Relaxed crystal structures

Lu2RuO5 (P63/mmc), relaxed in r2SCAN:
{"group": "P6_3/mmc", "cell": {"a": 3.558, "c": 18.606}, "sites": [["Lu", "4f", "1/3", "2/3", 0.578], ["Ru", "2b", 0, 0, 0.25], ["O", "2c", "1/3", "2/3", 0.25], ["O", "4e", 0, 0, 0.1476], ["O", "4f", "1/3", "2/3", 0.0446]]}

Lu2RuO5 (Pnma), relaxed in r2SCAN:
{"group": "Pnma", "cell": {"a": 9.934, "b": 3.731, "c": 11.21}, "sites": [["Lu", "4c", 0.129, 0.25, 0.2411], ["Lu", "4c", 0.1329, 0.25, 0.564], ["Ru", "4c", 0.156, 0.25, 0.8984], ["O", "4c", 0.4988, 0.25, 0.099], ["O", "4c", 0.2267, 0.25, 0.0594], ["O", "4c", 0.242, 0.25, 0.7413], ["O", "4c", 0.4921, 0.25, 0.6808], ["O", "4c", 0.2785, 0.25, 0.3996]]}

Lu2RuO5 (C2/c), relaxed in r2SCAN:
{"group": "C2/c", "cell": {"a": 11.093, "b": 5.205, "c": 7.241, "beta": 110.2}, "sites": [["Lu", "8f", 0.171, 0.5351, 0.3283], ["Ru", "4a", 0, 0, 0], ["O", "4e", 0, 0.8132, 0.25], ["O", "8f", 0.1546, 0.2479, 0.1054], ["O", "8f", 0.1347, 0.7551, 1.0228]]}

Lu2RuO5 (P42/m), relaxed in r2SCAN:
{"group": "P4_2/m", "cell": {"a": 8.431, "c": 5.63}, "sites": [["Lu", "4j", 0.3327, 0.6007, 0.5], ["Lu", "4j", 0.8907, 0.8166, 0.5], ["Ru", "4i", 0, 0.5, 0.2157], ["O", "8k", 0.1987, 0.3686, 0.2484], ["O", "4j", 0.0764, 0.6334, 0.5], ["O", "4j", 0.0986, 0.6494, 0], ["O", "2e", 0, 0, 0.25], ["O", "2f", 0.5, 0.5, 0.25]]}

Lu2RuO5 (P42/m), no spin, relaxed in r2SCAN:
{"group": "P4_2/m", "cell": {"a": 8.439, "c": 5.606}, "sites": [["Lu", "4j", 0.3321, 0.5993, 0.5], ["Lu", "4j", 0.8905, 0.817, 0.5], ["Ru", "4i", 0, 0.5, 0.2169], ["O", "8k", 0.1989, 0.3703, 0.2486], ["O", "4j", 0.0768, 0.6349, 0.5], ["O", "4j", 0.0975, 0.6506, 0], ["O", "2e", 0, 0, 0.25], ["O", "2f", 0.5, 0.5, 0.25]]}

Lu2RuO5 (Cm), relaxed in r2SCAN:
{"group": "Cm", "cell": {"a": 12.442, "b": 7.121, "c": 8.793, "beta": 94.41}, "sites": [["Lu", "2a", 0, 0, 0], ["Lu", "2a", 0.1559, 0, 0.705], ["Lu", "2a", 0.3152, 0, 0.4064], ["Lu", "2a", 0.5022, 0, 0.985], ["Lu", "4b", 0.0668, 0.2477, 0.3551], ["Lu", "4b", 0.2476, 0.2411, 0.0651], ["Ru", "2a", 0.649, 0, 0.7092], ["Ru", "2a", 0.8345, 0, 0.3933], ["Ru", "4b", 0.3988, 0.2546, 0.7075], ["O", "2a", 0.1403, 0, 0.4519], ["O", "2a", 0.1761, 0, 0.9497], ["O", "2a", 0.3377, 0, 0.6626], ["O", "2a", 0.3637, 0, 0.1755], ["O", "2a", 0.5869, 0, 0.4856], ["O", "2a", 0.6946, 0, 0.9432], ["O", "2a", 0.9365, 0, 0.2404], ["O", "2a", 0.9697, 0, 0.7405], ["O", "4b", 0.0531, 0.3011, 0.7684], ["O", "4b", 0.0712, 0.2582, 0.1153], ["O", "4b", 0.2416, 0.2943, 0.6628], ["O", "4b", 0.2439, 0.2901, 0.3115], ["O", "4b", 0.3851, 0.2491, 0.9274], ["O", "4b", 0.419, 0.2758, 0.4834]]}

Lu2RuO5 (C2/m), relaxed in r2SCAN:
{"group": "I2/m", "cell": {"a": 8.839, "b": 5.571, "c": 8.162, "beta": 95.96}, "sites": [["Lu", "4i", 0.8697, 0.5, 0.323], ["Lu", "4i", 0.325, 0.5, 0.0678], ["Ru", "4g", 0, 0.2181, 0], ["O", "8j", 0.8049, 0.2504, 0.104], ["O", "4i", 0.0762, 0.5, 0.147], ["O", "4i", 0.0933, 0, 0.1695], ["O", "4h", 0, 0.2482, 0.5]]}

Lu2RuO5 (P21/c), relaxed in r2SCAN:
{"group": "P2_1/c", "cell": {"a": 9.356, "b": 5.608, "c": 7.366, "beta": 101.2}, "sites": [["Lu", "4e", 0.2196, 0.7564, 0.5069], ["Lu", "4e", 0.4255, 0.2758, 0.6235], ["Ru", "4e", 0.1383, 0.2448, 0.2818], ["O", "4e", 0.0382, 0.9193, 0.3097], ["O", "4e", 0.2627, 0.5236, 0.2526], ["O", "4e", 0.3202, 0.056, 0.3765], ["O", "4e", 0.168, 0.3785, 0.5389], ["O", "4e", 0.4467, 0.6609, 0.6066]]}

Lu2RuO5 (P21/c), relaxed in r2SCAN:
{"group": "P2_1/n", "cell": {"a": 11.152, "b": 5.164, "c": 7.166, "beta": 111.55}, "sites": [["Lu", "4e", 0.1864, 0.579, 0.3373], ["Lu", "4e", 0.8696, 0.4931, 0.2092], ["Ru", "2a", 0, 0, 0], ["Ru", "2d", 0, 0, 0.5], ["O", "4e", 0.0075, 0.8273, 0.2541], ["O", "4e", 0.1315, 0.2908, 0.0958], ["O", "4e", 0.8166, 0.1806, 0.381], ["O", "4e", 0.1552, 0.7904, 0.0323], ["O", "4e", 0.9284, 0.6776, 0.5458]]}

Lu2RuO5 (P212121), relaxed in r2SCAN:
{"group": "P2_12_12_1", "cell": {"a": 10.429, "b": 5.14, "c": 7.144}, "sites": [["Lu", "4a", 0.4368, 0.5887, 0.3694], ["Lu", "4a", 0.3829, 0.5079, 0.8615], ["Ru", "4a", 0.2498, -0.0085, 0.1131], ["O", "4a", 0.2552, 0.8293, 0.3659], ["O", "4a", 0.3708, 0.2927, 0.1613], ["O", "4a", 0.4312, 0.818, 0.6465], ["O", "4a", 0.4163, 0.7981, 0.0828], ["O", "4a", 0.3318, 0.3327, 0.5587]]}

Lu2TiO5 (P21/c), no spin, relaxed in r2SCAN:
{"group": "P2_1/n", "cell": {"a": 10.998, "b": 5.137, "c": 7.158, "beta": 111.11}, "sites": [["Lu", "4e", 0.1862, 0.5789, 0.3381], ["Lu", "4e", 0.8708, 0.4979, 0.2115], ["Ti", "2a", 0, 0, 0], ["Ti", "2d", 0, 0, 0.5], ["O", "4e", 0.0062, 0.8438, 0.2558], ["O", "4e", 0.1284, 0.2846, 0.1012], ["O", "4e", 0.8181, 0.1782, 0.377], ["O", "4e", 0.1517, 0.7891, 0.0293], ["O", "4e", 0.9287, 0.6792, 0.5455]]}

Lu2TiO5 (C2/m), no spin, relaxed in r2SCAN:
{"group": "I2/m", "cell": {"a": 8.745, "b": 5.807, "c": 7.881, "beta": 96.03}, "sites": [["Lu", "4i", 0.8622, 0.5, 0.329], ["Lu", "4i", 0.3312, 0.5, 0.0802], ["Ti", "4g", 0, 0.2442, 0], ["O", "8j", 0.8069, 0.2632, 0.0984], ["O", "4i", 0.0782, 0.5, 0.1584], ["O", "4i", 0.0772, 0, 0.1523], ["O", "4h", 0, 0.2476, 0.5]]}

Lu2RuO5 (C2/m), relaxed in HSE06:
{"group": "I2/m", "cell": {"a": 8.838, "b": 5.625, "c": 8.136, "beta": 96.02}, "sites": [["Lu", "4i", 0.8675, 0.5, 0.324], ["Lu", "4i", 0.3261, 0.5, 0.0689], ["Ru", "4g", 0, 0.2255, 0], ["O", "8j", 0.8051, 0.2513, 0.1025], ["O", "4i", 0.0766, 0.5, 0.1479], ["O", "4i", 0.089, 0, 0.1655], ["O", "4h", 0, 0.2482, 0.5]]}

Lu2RuO5 (P21/c), relaxed in HSE06:
{"group": "P2_1/n", "cell": {"a": 11.152, "b": 5.169, "c": 7.173, "beta": 111.61}, "sites": [["Lu", "4e", 0.1856, 0.5764, 0.3371], ["Lu", "4e", 0.869, 0.4956, 0.2094], ["Ru", "2a", 0, 0, 0], ["Ru", "2d", 0, 0, 0.5], ["O", "4e", 0.0075, 0.8293, 0.2541], ["O", "4e", 0.1323, 0.288, 0.0958], ["O", "4e", 0.8186, 0.1797, 0.3812], ["O", "4e", 0.152, 0.791, 0.0308], ["O", "4e", 0.9281, 0.6801, 0.544]]}
